Relaxed structures: R-3m Ti8C5(0001) on R3m Sb2TeSe2(0001)

3 cells of Ti8C5(0001) on 7 of Sb2TeSe2(0001), with [01-10] along [41-50]; the film is strained by +2.7% and +2.7% in the plane and −1.2% along its normal. The learned potential PET-MAD placed the film on the substrate, for up to three pairs of terminations. DFT then relaxed up to 6 Å on each side of the interface, with the rest of the substrate held and the rest of the film rigid, and the same atoms of each slab alone.

The interface (45 C, 42 Sb, 42 Se, 21 Te and 72 Ti atoms), relaxed in r2SCAN+rVV10:
222
Lattice="-2.0567 10.6871 0 -8.227 -7.1247 0 0 0 56" pbc="T T F"
Se -8.222 -4.75 6.627
Se -6.165 -1.188 6.627
Se -2.052 -1.188 6.627
Se -8.222 2.375 6.627
Se -4.108 2.375 6.627
Se -6.165 5.937 6.627
Se -2.052 5.937 6.627
Sb -6.168 -3.563 8.122
Sb -8.225 0 8.122
Sb -4.111 0 8.122
Sb -10.281 3.562 8.122
Sb -6.168 3.562 8.122
Sb -2.054 3.562 8.122
Sb -4.111 7.124 8.122
Se -8.221 -2.372 9.953
Se -4.108 -2.373 9.953
Se -6.165 1.19 9.953
Se -2.051 1.19 9.953
Se -8.221 4.752 9.953
Se -4.108 4.752 9.953
Se -2.051 8.315 9.953
Sb -8.227 -4.75 11.802
Sb -6.17 -1.188 11.802
Sb -2.057 -1.188 11.802
Sb -8.227 2.375 11.802
Sb -4.114 2.375 11.802
Sb -6.17 5.937 11.802
Sb -2.057 5.937 11.802
Te -6.17 -3.562 13.571
Te -8.227 0 13.571
Te -4.114 0 13.571
Te 0 0 13.571
Te -6.17 3.562 13.571
Te -2.057 3.562 13.571
Te -4.114 7.125 13.571
Se -8.227 -2.375 16.559
Se -4.114 -2.375 16.559
Se -6.17 1.187 16.559
Se -2.057 1.188 16.559
Se -8.227 4.75 16.559
Se -4.114 4.75 16.559
Se -2.057 8.312 16.559
Sb -8.227 -4.75 18.066
Sb -6.17 -1.188 18.066
Sb -2.057 -1.188 18.066
Sb -8.227 2.375 18.066
Sb -4.114 2.375 18.066
Sb -6.17 5.937 18.066
Sb -2.057 5.937 18.066
Se -6.17 -3.562 19.873
Se -8.227 0 19.873
Se -4.114 0 19.873
Se 0 0 19.873
Se -6.17 3.562 19.873
Se -2.057 3.562 19.873
Se -4.114 7.125 19.873
Sb -8.227 -2.375 21.721
Sb -4.114 -2.375 21.721
Sb -6.17 1.187 21.721
Sb -2.057 1.188 21.721
Sb -8.227 4.75 21.721
Sb -4.114 4.75 21.721
Sb -2.057 8.312 21.721
Te -8.227 -4.75 23.49
Te -6.17 -1.188 23.49
Te -2.057 -1.188 23.49
Te -8.227 2.375 23.49
Te -4.114 2.375 23.49
Te -6.17 5.937 23.49
Te -2.057 5.937 23.49
Se -6.17 -3.562 26.478
Se -8.227 0 26.478
Se -4.114 0 26.478
Se 0 0 26.478
Se -6.17 3.562 26.478
Se -2.057 3.562 26.478
Se -4.114 7.125 26.478
Sb -8.227 -2.375 27.985
Sb -4.114 -2.375 27.985
Sb -6.17 1.187 27.985
Sb -2.057 1.188 27.985
Sb -8.227 4.75 27.985
Sb -4.114 4.75 27.985
Sb -2.057 8.312 27.985
Se -6.21 5.925 29.672
Se -2.124 5.99 29.738
Se -1.995 -1.222 29.84
Se -3.997 2.414 29.751
Se -8.171 -4.829 29.858
Se -6.299 -1.094 29.863
Se -8.261 2.273 30.1
Sb -4.672 0.337 31.387
Sb -2.136 10.389 31.494
Sb -6.09 2.867 31.637
Sb -4.181 -3.041 31.692
Sb -7.199 -3.346 31.924
Sb -3.65 6.127 32.055
Sb -2.293 8.257 33.781
Te -7.329 -5.57 33.988
Te -2.741 -0.769 34.13
Te -3.629 2.622 34.12
Te -1.316 5.159 34.14
Te -5.831 5.557 34.132
Te -6.117 -1.519 34.151
Te -7.25 1.962 34.186
Ti -5.53 3.365 36.172
Ti -7.636 5.748 36.215
Ti -7.635 -2.511 36.273
Ti -4.503 -1.933 36.295
Ti -6.566 0.359 36.291
Ti -3.479 0.987 36.266
Ti -0.432 1.585 36.323
Ti -8.692 2.822 36.274
Ti -2.513 3.986 36.295
Ti -4.508 6.339 36.33
Ti -1.47 6.946 36.258
Ti -3.462 9.306 36.354
C -7.301 -4.325 37.339
C -8.289 1.025 37.345
C -5.231 1.596 37.32
C -7.279 3.972 37.291
C -6.237 6.945 37.344
C -3.138 -0.795 37.427
C -2.137 2.198 37.365
C -4.204 4.573 37.381
C -1.104 5.166 37.404
C -3.155 7.531 37.401
C -2.145 10.537 37.416
C -6.236 -1.384 37.453
Ti -5.89 -3.236 38.525
Ti -8.032 -0.729 38.548
Ti -6.923 2.222 38.45
Ti -3.856 2.723 38.531
Ti -0.766 3.391 38.492
Ti -8.927 4.624 38.544
Ti -5.989 5.165 38.516
Ti -4.876 8.117 38.525
Ti -4.815 -0.128 38.559
Ti -1.869 0.441 38.576
Ti -2.751 5.802 38.563
Ti -1.757 8.666 38.556
C -3.515 1.025 39.825
C -7.612 5.756 39.813
C -1.441 6.954 39.828
Ti -7.216 -4.358 41.109
Ti -6.249 -1.361 41.113
Ti -3.169 -0.696 41.108
Ti -8.36 0.973 41.108
Ti -5.159 1.579 41.109
Ti -2.19 2.16 41.108
Ti -7.283 4.054 41.108
Ti -4.193 4.576 41.113
Ti -1.113 5.242 41.108
Ti -6.303 6.91 41.108
Ti -3.103 7.516 41.109
Ti -2.136 10.513 41.113
C -5.905 -3.141 42.259
C -7.963 -0.767 42.259
C -4.878 -0.173 42.257
C -1.792 0.42 42.259
C -6.935 2.202 42.26
C -3.849 2.796 42.259
C -0.764 3.39 42.26
C -8.992 4.577 42.257
C -5.906 5.17 42.259
C -2.821 5.765 42.257
C -4.878 8.14 42.26
C -1.792 8.733 42.259
Ti -7.561 -2.508 43.41
Ti -4.6 -1.922 43.408
Ti -6.585 0.348 43.409
Ti -3.507 1.014 43.403
Ti -0.415 1.536 43.409
Ti -8.713 2.828 43.408
Ti -5.504 3.429 43.41
Ti -2.543 4.015 43.408
Ti -7.62 5.764 43.403
Ti -4.528 6.286 43.409
Ti -1.45 6.952 43.403
Ti -3.447 9.367 43.41
C -6.248 -1.361 44.694
C -4.192 4.576 44.694
C -2.135 10.514 44.694
Ti -6.937 2.204 45.934
Ti -0.767 3.392 45.934
Ti -4.881 8.141 45.934
Ti -5.916 -3.083 45.979
Ti -7.915 -0.783 45.979
Ti -4.92 -0.21 45.979
Ti -1.745 0.404 45.979
Ti -3.859 2.854 45.979
Ti -9.033 4.54 45.979
Ti -5.858 5.154 45.979
Ti -2.863 5.727 45.979
Ti -1.803 8.791 45.979
C -7.618 -2.545 47.119
C -4.541 -1.952 47.125
C -6.592 0.417 47.117
C -0.422 1.604 47.117
C -8.655 2.798 47.125
C -5.561 3.393 47.119
C -2.484 3.985 47.125
C -4.536 6.354 47.117
C -3.505 9.33 47.119
C -3.506 1.015 47.227
C -7.62 5.765 47.227
C -1.45 6.953 47.227
Ti -6.255 -1.356 48.202
Ti -4.198 4.581 48.202
Ti -2.141 10.518 48.202
Ti -7.402 -4.287 48.271
Ti -3.139 -0.894 48.276
Ti -8.206 1.098 48.276
Ti -5.345 1.65 48.271
Ti -2.036 2.286 48.276
Ti -7.253 3.856 48.276
Ti -1.082 5.043 48.276
Ti -6.15 7.035 48.276
Ti -3.289 7.587 48.271
C -6.93 2.199 49.398
C -0.76 3.387 49.398
C -4.873 8.136 49.398

The strained slab of R-3m Ti8C5(0001) alone (45 C and 72 Ti atoms), relaxed in r2SCAN+rVV10:
117
Lattice="-2.0567 10.6871 0 -8.227 -7.1247 0 0 0 26.88" pbc="T T F"
Ti -7.586 -2.518 6.943
Ti -4.603 -1.944 6.943
Ti -6.592 0.352 6.943
Ti -3.517 1.005 6.884
Ti -0.421 1.539 6.943
Ti -8.716 2.806 6.943
Ti -5.529 3.42 6.943
Ti -2.546 3.993 6.943
Ti -7.63 5.755 6.884
Ti -4.535 6.289 6.943
Ti -1.46 6.942 6.884
Ti -3.472 9.357 6.943
C -7.303 -4.334 7.931
C -3.172 -0.791 7.933
C -8.306 1.015 7.933
C -5.246 1.604 7.931
C -2.135 2.202 7.933
C -7.285 3.959 7.933
C -1.115 5.147 7.933
C -6.249 6.952 7.933
C -3.189 7.541 7.931
C -6.26 -1.37 8.061
C -4.203 4.567 8.061
C -2.146 10.505 8.061
Ti -6.945 2.192 9.114
Ti -0.775 3.38 9.114
Ti -4.888 8.13 9.114
Ti -5.902 -3.23 9.177
Ti -8.049 -0.749 9.177
Ti -4.828 -0.131 9.176
Ti -1.879 0.438 9.177
Ti -3.846 2.708 9.177
Ti -8.941 4.619 9.176
Ti -5.992 5.188 9.177
Ti -2.771 5.806 9.176
Ti -1.789 8.645 9.177
C -3.518 1.005 10.445
C -7.631 5.755 10.445
C -1.461 6.942 10.445
Ti -7.227 -4.368 11.717
Ti -6.261 -1.372 11.722
Ti -3.18 -0.706 11.717
Ti -8.371 0.962 11.717
Ti -5.171 1.569 11.717
Ti -2.201 2.15 11.717
Ti -7.294 4.044 11.717
Ti -4.204 4.566 11.722
Ti -1.124 5.231 11.717
Ti -6.315 6.9 11.717
Ti -3.114 7.506 11.717
Ti -2.147 10.503 11.722
C -5.916 -3.152 12.867
C -7.974 -0.777 12.868
C -4.889 -0.183 12.865
C -1.804 0.41 12.868
C -6.946 2.192 12.869
C -3.86 2.786 12.867
C -0.775 3.38 12.869
C -9.003 4.567 12.865
C -5.917 5.16 12.868
C -2.833 5.754 12.865
C -4.889 8.129 12.869
C -1.803 8.723 12.867
Ti -7.572 -2.518 14.019
Ti -4.611 -1.932 14.017
Ti -6.596 0.338 14.018
Ti -3.518 1.004 14.012
Ti -0.426 1.526 14.018
Ti -8.725 2.817 14.017
Ti -5.515 3.419 14.019
Ti -2.554 4.005 14.017
Ti -7.632 5.754 14.012
Ti -4.54 6.275 14.018
Ti -1.461 6.941 14.012
Ti -3.458 9.356 14.019
C -6.26 -1.371 15.303
C -4.203 4.566 15.303
C -2.146 10.503 15.303
Ti -6.949 2.194 16.542
Ti -0.778 3.381 16.542
Ti -4.892 8.131 16.542
Ti -5.927 -3.094 16.587
Ti -7.926 -0.793 16.587
Ti -4.931 -0.22 16.587
Ti -1.756 0.394 16.587
Ti -3.87 2.844 16.587
Ti -9.044 4.53 16.587
Ti -5.869 5.144 16.587
Ti -2.874 5.717 16.587
Ti -1.814 8.781 16.587
C -7.629 -2.555 17.727
C -4.552 -1.962 17.733
C -6.604 0.407 17.726
C -0.433 1.594 17.726
C -8.666 2.788 17.733
C -5.573 3.382 17.727
C -2.496 3.975 17.733
C -4.547 6.344 17.726
C -3.516 9.32 17.727
C -3.518 1.005 17.835
C -7.631 5.755 17.835
C -1.461 6.942 17.835
Ti -6.266 -1.367 18.81
Ti -4.209 4.571 18.81
Ti -2.153 10.508 18.81
Ti -7.413 -4.298 18.879
Ti -3.15 -0.905 18.884
Ti -8.218 1.088 18.884
Ti -5.357 1.64 18.879
Ti -2.047 2.275 18.884
Ti -7.264 3.845 18.884
Ti -1.093 5.033 18.884
Ti -6.161 7.025 18.884
Ti -3.3 7.577 18.879
C -6.941 2.189 20.006
C -0.771 3.376 20.006
C -4.884 8.126 20.006

The interface (45 C, 42 Sb, 42 Se, 21 Te and 72 Ti atoms), relaxed in r2SCAN+rVV10:
222
Lattice="-2.0567 10.6871 0 -8.227 -7.1247 0 0 0 56" pbc="T T F"
Se -8.222 -4.75 6.837
Se -6.165 -1.188 6.837
Se -2.052 -1.188 6.837
Se -8.222 2.375 6.837
Se -4.108 2.375 6.837
Se -6.165 5.937 6.837
Se -2.052 5.937 6.837
Sb -6.168 -3.563 8.333
Sb -8.225 0 8.333
Sb -4.111 0 8.333
Sb -10.281 3.562 8.333
Sb -6.168 3.562 8.333
Sb -2.054 3.562 8.333
Sb -4.111 7.124 8.333
Se -8.221 -2.372 10.164
Se -4.108 -2.373 10.164
Se -6.165 1.19 10.164
Se -2.051 1.19 10.164
Se -8.221 4.752 10.164
Se -4.108 4.752 10.164
Se -2.051 8.315 10.164
Sb -8.227 -4.75 12.012
Sb -6.17 -1.188 12.012
Sb -2.057 -1.188 12.012
Sb -8.227 2.375 12.012
Sb -4.114 2.375 12.012
Sb -6.17 5.937 12.012
Sb -2.057 5.937 12.012
Te -6.17 -3.562 13.782
Te -8.227 0 13.782
Te -4.114 0 13.782
Te 0 0 13.782
Te -6.17 3.562 13.782
Te -2.057 3.562 13.782
Te -4.114 7.125 13.782
Se -8.227 -2.375 16.77
Se -4.114 -2.375 16.77
Se -6.17 1.187 16.77
Se -2.057 1.188 16.77
Se -8.227 4.75 16.77
Se -4.114 4.75 16.77
Se -2.057 8.312 16.77
Sb -8.227 -4.75 18.277
Sb -6.17 -1.188 18.277
Sb -2.057 -1.188 18.277
Sb -8.227 2.375 18.277
Sb -4.114 2.375 18.277
Sb -6.17 5.937 18.277
Sb -2.057 5.937 18.277
Se -6.17 -3.562 20.083
Se -8.227 0 20.083
Se -4.114 0 20.083
Se 0 0 20.083
Se -6.17 3.562 20.083
Se -2.057 3.562 20.083
Se -4.114 7.125 20.083
Sb -8.227 -2.375 21.931
Sb -4.114 -2.375 21.931
Sb -6.17 1.187 21.931
Sb -2.057 1.188 21.931
Sb -8.227 4.75 21.931
Sb -4.114 4.75 21.931
Sb -2.057 8.312 21.931
Te -8.227 -4.75 23.701
Te -6.17 -1.188 23.701
Te -2.057 -1.188 23.701
Te -8.227 2.375 23.701
Te -4.114 2.375 23.701
Te -6.17 5.937 23.701
Te -2.057 5.937 23.701
Se -6.17 -3.562 26.689
Se -8.227 0 26.689
Se -4.114 0 26.689
Se 0 0 26.689
Se -6.17 3.562 26.689
Se -2.057 3.562 26.689
Se -4.114 7.125 26.689
Sb -8.227 -2.375 28.195
Sb -4.114 -2.375 28.195
Sb -6.17 1.187 28.195
Sb -2.057 1.188 28.195
Sb -8.227 4.75 28.195
Sb -4.114 4.75 28.195
Sb -2.057 8.312 28.195
Se -8.237 -4.673 29.99
Se -2.057 -1.284 30.034
Se -6.049 -1.157 30.021
Se -4.128 2.322 30.034
Se -2.156 5.949 30.013
Se -6.095 5.981 29.985
Se -8.207 2.221 30.095
Sb -4.118 7.139 31.311
Sb -4.612 0.37 31.704
Sb -9.024 0.805 32.211
Sb -1.184 3.424 32.186
Sb -0.19 0.691 32.429
Sb -7.353 -1.557 32.526
Sb -7.673 4.673 32.765
Te -7.053 2.141 34.007
Te -6.379 -4.08 34.865
Te -4.195 5.327 34.948
Te -4.402 -1.132 35.037
Te -3.153 2.078 35.025
Te -2.717 10.019 34.993
Te -8.765 -1.153 35.111
C -8.031 -4.616 36.01
C -7.675 2.024 35.999
C -4.194 7.135 36.004
Ti -2.36 -1.842 37.028
Ti -1.192 1.353 37.037
Ti -2.485 6.6 37.129
Ti -8.494 -2.954 37.207
Ti -5.449 -2.266 37.212
Ti -7.541 0.176 37.219
Ti -4.317 0.657 37.17
Ti -9.424 2.457 37.172
Ti -3.419 3.653 37.182
Ti -6.524 -5.216 37.326
Ti -6.505 3.071 37.305
Ti -5.446 6.067 37.278
C -2.707 8.384 38.241
C -7.847 -6.452 38.319
C -3.736 -2.863 38.326
C -5.775 -0.48 38.259
C -2.693 0.091 38.256
C -4.732 2.44 38.278
C -1.661 3.056 38.269
C -6.833 -3.469 38.391
C -8.881 -1.075 38.392
C -6.827 4.844 38.399
C -3.746 5.462 38.364
C -7.787 1.867 38.5
Ti -0.939 -0.539 39.404
Ti -8.228 -4.671 39.497
Ti -5.122 -3.972 39.525
Ti -7.085 -1.691 39.485
Ti -4.094 -1.136 39.468
Ti -9.261 0.747 39.476
Ti -6.05 1.248 39.454
Ti -3.016 1.933 39.456
Ti -8.258 3.609 39.538
Ti -5.019 4.214 39.504
Ti -2.064 4.798 39.463
Ti -4.069 7.245 39.472
C -5.443 -2.252 40.765
C -9.601 2.47 40.765
C -3.381 3.646 40.758
Ti -7.83 -6.497 42.052
Ti -6.773 -3.416 42.051
Ti -3.807 -2.855 42.051
Ti -8.878 -1.089 42.056
Ti -5.774 -0.56 42.052
Ti -2.708 0.098 42.056
Ti -7.92 1.895 42.051
Ti -4.716 2.521 42.051
Ti -1.75 3.082 42.051
Ti -6.821 4.848 42.056
Ti -3.717 5.377 42.052
Ti -2.659 8.458 42.051
C -8.194 -4.652 43.203
C -5.108 -4.058 43.202
C -7.165 -1.684 43.202
C -4.08 -1.089 43.2
C -0.995 -0.496 43.202
C -9.221 0.692 43.202
C -6.137 1.286 43.203
C -3.051 1.879 43.202
C -8.194 3.661 43.2
C -5.109 4.253 43.202
C -2.023 4.848 43.2
C -4.08 7.223 43.203
Ti -5.451 -2.277 44.346
Ti -9.564 2.473 44.346
Ti -3.394 3.661 44.346
Ti -6.409 -5.262 44.352
Ti -8.559 -2.802 44.351
Ti -2.388 -1.614 44.351
Ti -7.556 0.045 44.353
Ti -4.352 0.675 44.352
Ti -1.385 1.232 44.353
Ti -6.502 3.136 44.351
Ti -5.499 5.982 44.353
Ti -2.295 6.612 44.352
C -8.878 -1.09 45.631
C -2.708 0.097 45.631
C -6.821 4.847 45.631
Ti -5.091 -4.153 46.901
Ti -7.26 -1.651 46.901
Ti -4.005 -1.024 46.901
Ti -1.09 -0.463 46.901
Ti -9.204 0.597 46.901
Ti -3.034 1.784 46.901
Ti -8.119 3.726 46.901
Ti -5.203 4.287 46.901
Ti -1.949 4.914 46.901
Ti -8.194 -4.651 46.988
Ti -6.138 1.286 46.988
Ti -4.081 7.223 46.988
C -5.452 -2.276 47.96
C -9.565 2.474 47.96
C -3.395 3.662 47.96
C -6.483 -5.242 48.147
C -8.534 -2.874 48.148
C -2.364 -1.687 48.148
C -7.504 0.103 48.146
C -4.426 0.695 48.147
C -1.333 1.29 48.146
C -6.478 3.063 48.148
C -5.447 6.04 48.146
C -2.37 6.633 48.147
Ti -7.831 -6.529 49.118
Ti -6.745 -3.397 49.117
Ti -3.832 -2.835 49.115
Ti -5.774 -0.592 49.118
Ti -7.945 1.915 49.115
Ti -4.689 2.541 49.117
Ti -1.775 3.102 49.115
Ti -3.717 5.345 49.118
Ti -2.632 8.478 49.117
Ti -8.877 -1.087 49.196
Ti -2.707 0.1 49.196
Ti -6.82 4.85 49.196

The strained slab of R-3m Ti8C5(0001) alone (45 C and 72 Ti atoms), relaxed in r2SCAN+rVV10:
117
Lattice="-2.0567 10.6871 0 -8.227 -7.1247 0 0 0 26.88" pbc="T T F"
C -8.19 -4.675 6.942
C -4.085 7.176 6.942
C -7.869 1.85 7.386
Ti -6.596 -5.243 8.022
Ti -8.48 -3.001 8.014
Ti -5.434 -2.312 8.034
Ti -2.373 -1.838 8.01
Ti -7.489 -0.032 8.035
Ti -1.269 1.349 8.01
Ti -9.638 2.463 8.03
Ti -6.407 3.094 8.035
Ti -3.381 3.614 8.035
Ti -5.348 6.04 8.014
Ti -2.481 6.636 8.022
Ti -4.337 0.627 8.087
C -7.837 1.839 9.006
C -3.737 -2.923 9.149
C -8.885 -1.115 9.112
C -5.754 -0.529 9.099
C -2.707 0.062 9.128
C -4.736 2.412 9.098
C -1.67 3.044 9.149
C -6.833 4.809 9.112
C -7.859 -6.441 9.159
C -6.809 -3.5 9.155
C -3.726 5.399 9.155
C -2.732 8.359 9.159
Ti -6.125 1.246 10.232
Ti -8.193 -4.672 10.336
Ti -5.111 -4.043 10.294
Ti -7.09 -1.744 10.314
Ti -4.114 -1.184 10.323
Ti -0.946 -0.547 10.298
Ti -9.236 0.723 10.287
Ti -3.043 1.911 10.322
Ti -8.245 3.58 10.287
Ti -5.033 4.194 10.314
Ti -2.055 4.774 10.294
Ti -4.089 7.176 10.337
C -5.442 -2.32 11.586
C -9.552 2.433 11.569
C -3.383 3.626 11.586
Ti -7.819 -6.537 12.861
Ti -6.762 -3.456 12.861
Ti -3.795 -2.894 12.86
Ti -8.867 -1.129 12.865
Ti -5.762 -0.6 12.861
Ti -2.696 0.059 12.865
Ti -7.909 1.855 12.86
Ti -4.705 2.482 12.861
Ti -1.738 3.043 12.86
Ti -6.81 4.809 12.865
Ti -3.706 5.338 12.861
Ti -2.648 8.419 12.861
C -8.182 -4.691 14.012
C -5.097 -4.098 14.011
C -7.154 -1.723 14.011
C -4.069 -1.128 14.009
C -0.984 -0.536 14.011
C -9.21 0.652 14.011
C -6.126 1.246 14.012
C -3.04 1.84 14.011
C -8.182 3.622 14.009
C -5.097 4.214 14.011
C -2.012 4.809 14.009
C -4.069 7.184 14.012
Ti -6.397 -5.302 15.161
Ti -8.547 -2.841 15.16
Ti -5.439 -2.316 15.155
Ti -2.377 -1.654 15.16
Ti -7.544 0.006 15.162
Ti -4.341 0.635 15.161
Ti -1.374 1.193 15.162
Ti -9.553 2.434 15.155
Ti -6.49 3.096 15.16
Ti -3.383 3.621 15.155
Ti -5.488 5.943 15.162
Ti -2.284 6.573 15.161
C -8.867 -1.13 16.441
C -2.696 0.058 16.441
C -6.81 4.808 16.441
Ti -5.08 -4.193 17.71
Ti -7.248 -1.69 17.71
Ti -3.994 -1.063 17.711
Ti -1.078 -0.503 17.71
Ti -9.193 0.557 17.71
Ti -3.023 1.745 17.71
Ti -8.108 3.687 17.711
Ti -5.192 4.247 17.71
Ti -1.937 4.874 17.711
Ti -8.183 -4.691 17.797
Ti -6.126 1.246 17.797
Ti -4.069 7.184 17.797
C -5.441 -2.315 18.77
C -9.554 2.435 18.77
C -3.384 3.622 18.77
C -6.472 -5.282 18.957
C -8.523 -2.914 18.958
C -2.353 -1.726 18.958
C -7.492 0.063 18.956
C -4.415 0.656 18.957
C -1.322 1.251 18.956
C -6.466 3.024 18.958
C -5.436 6 18.956
C -2.358 6.593 18.957
Ti -7.819 -6.569 19.928
Ti -6.734 -3.436 19.927
Ti -3.82 -2.875 19.925
Ti -5.763 -0.631 19.928
Ti -7.934 1.875 19.925
Ti -4.677 2.501 19.927
Ti -1.764 3.063 19.925
Ti -3.706 5.306 19.928
Ti -2.62 8.438 19.927
Ti -8.866 -1.127 20.006
Ti -2.696 0.061 20.006
Ti -6.809 4.811 20.006
